Relaxed structures from a DFT study of these cases:
- Ge in place of one Ta atom in the top plane of the Ta(110) surface
- Ge in place of one Ta atom 2.2 Å below the Ta(110) surface
- Ge in place of one Ta atom 4.6 Å below the Ta(110) surface

They can include metastable forms, forms that only their symmetry keeps from distorting, and reference structures, such as a clean host or a free molecule. Many lattices were held, and may come from another functional. Learned potentials proposed many of the starting structures, and made any amorphous part.

A slab (1 Ge and 47 Ta atoms), relaxed in rev-vdW-DF2 with the first 16 atoms held:
48
Lattice="8.0841 0 0 -2.6947 7.6218 0 0 0 25.2" pbc="T T F"
Ta 4.042 0 5.5
Ta 6.737 0.953 5.5
Ta 1.347 1.906 5.5
Ta 4.042 2.858 5.5
Ta -1.347 3.811 5.5
Ta 1.347 4.764 5.5
Ta 4.042 5.716 5.5
Ta -1.347 6.669 5.5
Ta 0 0 7.834
Ta 2.695 0.953 7.834
Ta 5.389 1.906 7.834
Ta 0 2.858 7.834
Ta 2.695 3.811 7.834
Ta 5.389 4.764 7.834
Ta 0 5.716 7.834
Ta 2.695 6.669 7.834
Ta 1.348 1.906 10.146
Ta -1.347 3.812 10.146
Ta 4.042 0.001 10.155
Ta 6.736 0.951 10.152
Ta 4.043 2.859 10.158
Ta 1.349 4.766 10.152
Ta 4.043 5.716 10.155
Ta -1.347 6.67 10.157
Ta 0.001 0.015 12.505
Ta 2.712 0.943 12.481
Ta 5.404 1.911 12.505
Ta 0.001 2.86 12.502
Ta 2.683 3.809 12.505
Ta 5.375 4.777 12.481
Ta 0.002 5.705 12.505
Ta 2.696 6.671 12.504
Ta 1.372 1.891 14.786
Ta 4.044 2.861 14.813
Ta 6.715 3.83 14.786
Ta -1.346 6.672 14.813
Ta 4.046 0.001 14.861
Ta 6.742 0.96 14.858
Ta 1.346 4.762 14.858
Ta 4.041 5.721 14.862
Ge 0.002 2.861 17.019
Ta 2.68 0.968 17.082
Ta 5.316 1.885 17.06
Ta 2.772 3.838 17.06
Ta 5.408 4.755 17.082
Ta -0.001 5.798 17.06
Ta 2.697 6.672 17.138
Ta 5.394 7.546 17.06

A slab (1 Ge and 47 Ta atoms), relaxed in rev-vdW-DF2 with the first 16 atoms held:
48
Lattice="8.0841 0 0 -2.6947 7.6218 0 0 0 25.2" pbc="T T F"
Ta 4.042 0 5.5
Ta 6.737 0.953 5.5
Ta 1.347 1.906 5.5
Ta 4.042 2.858 5.5
Ta -1.347 3.811 5.5
Ta 1.347 4.764 5.5
Ta 4.042 5.716 5.5
Ta -1.347 6.669 5.5
Ta 0 0 7.834
Ta 2.695 0.953 7.834
Ta 5.389 1.906 7.834
Ta 0 2.858 7.834
Ta 2.695 3.811 7.834
Ta 5.389 4.764 7.834
Ta 0 5.716 7.834
Ta 2.695 6.669 7.834
Ta 1.347 1.905 10.143
Ta 6.719 3.823 10.141
Ta 4.042 5.716 10.148
Ta 1.365 7.609 10.141
Ta 6.74 0.957 10.161
Ta 4.039 2.854 10.162
Ta 1.344 4.759 10.162
Ta -1.344 6.673 10.161
Ta 2.724 0.932 12.432
Ta -0.03 2.879 12.432
Ta 0.008 0.011 12.511
Ta 5.389 1.905 12.495
Ta 2.686 3.799 12.511
Ta 5.38 4.77 12.506
Ta 0 5.716 12.495
Ta 2.704 6.662 12.506
Ge 1.347 1.905 14.619
Ta 4.032 0.006 14.795
Ta -1.338 3.804 14.795
Ta 6.742 0.949 14.859
Ta 4.036 2.861 14.859
Ta 1.352 4.759 14.859
Ta 4.042 5.716 14.851
Ta -1.352 6.673 14.859
Ta 2.648 0.985 16.959
Ta 0.046 2.825 16.959
Ta 5.389 1.905 17.082
Ta 2.733 3.865 17.125
Ta 5.422 4.74 17.053
Ta 0 5.716 17.082
Ta 2.661 6.692 17.053
Ta 5.351 7.567 17.124

A slab (1 Ge and 47 Ta atoms), relaxed in rev-vdW-DF2 with the first 16 atoms held:
48
Lattice="8.0841 0 0 -2.6947 7.6218 0 0 0 25.2" pbc="T T F"
Ta 4.042 0 5.5
Ta 6.737 0.953 5.5
Ta 1.347 1.906 5.5
Ta 4.042 2.858 5.5
Ta -1.347 3.811 5.5
Ta 1.347 4.764 5.5
Ta 4.042 5.716 5.5
Ta -1.347 6.669 5.5
Ta 0 0 7.834
Ta 2.695 0.953 7.834
Ta 5.389 1.906 7.834
Ta 0 2.858 7.834
Ta 2.695 3.811 7.834
Ta 5.389 4.764 7.834
Ta 0 5.716 7.834
Ta 2.695 6.669 7.834
Ta 6.735 0.952 10.135
Ta 1.346 1.904 10.146
Ta 4.042 2.857 10.135
Ta -1.343 3.817 10.14
Ta 4.041 5.715 10.146
Ta 1.341 7.613 10.141
Ta 1.352 4.759 10.164
Ta -1.353 6.672 10.164
Ta 8.078 0.002 12.476
Ta 2.684 0.958 12.476
Ge 5.388 1.903 12.494
Ta 0.008 2.85 12.476
Ta 2.699 3.806 12.476
Ta 5.379 4.769 12.476
Ta -0.001 5.715 12.479
Ta 2.703 6.661 12.476
Ta 4.044 0.002 14.799
Ta 6.739 0.95 14.828
Ta 1.347 1.904 14.801
Ta 4.039 2.859 14.828
Ta 6.734 3.807 14.8
Ta 1.35 4.76 14.788
Ta 4.041 5.715 14.801
Ta -1.351 6.67 14.788
Ta 2.704 0.954 17.031
Ta 5.388 1.904 17.039
Ta -0.011 2.854 17.031
Ta 2.67 3.826 17.045
Ta 5.389 4.752 17.031
Ta 2.693 6.678 17.031
Ta -2.672 7.604 17.045
Ta -0.001 5.715 17.053
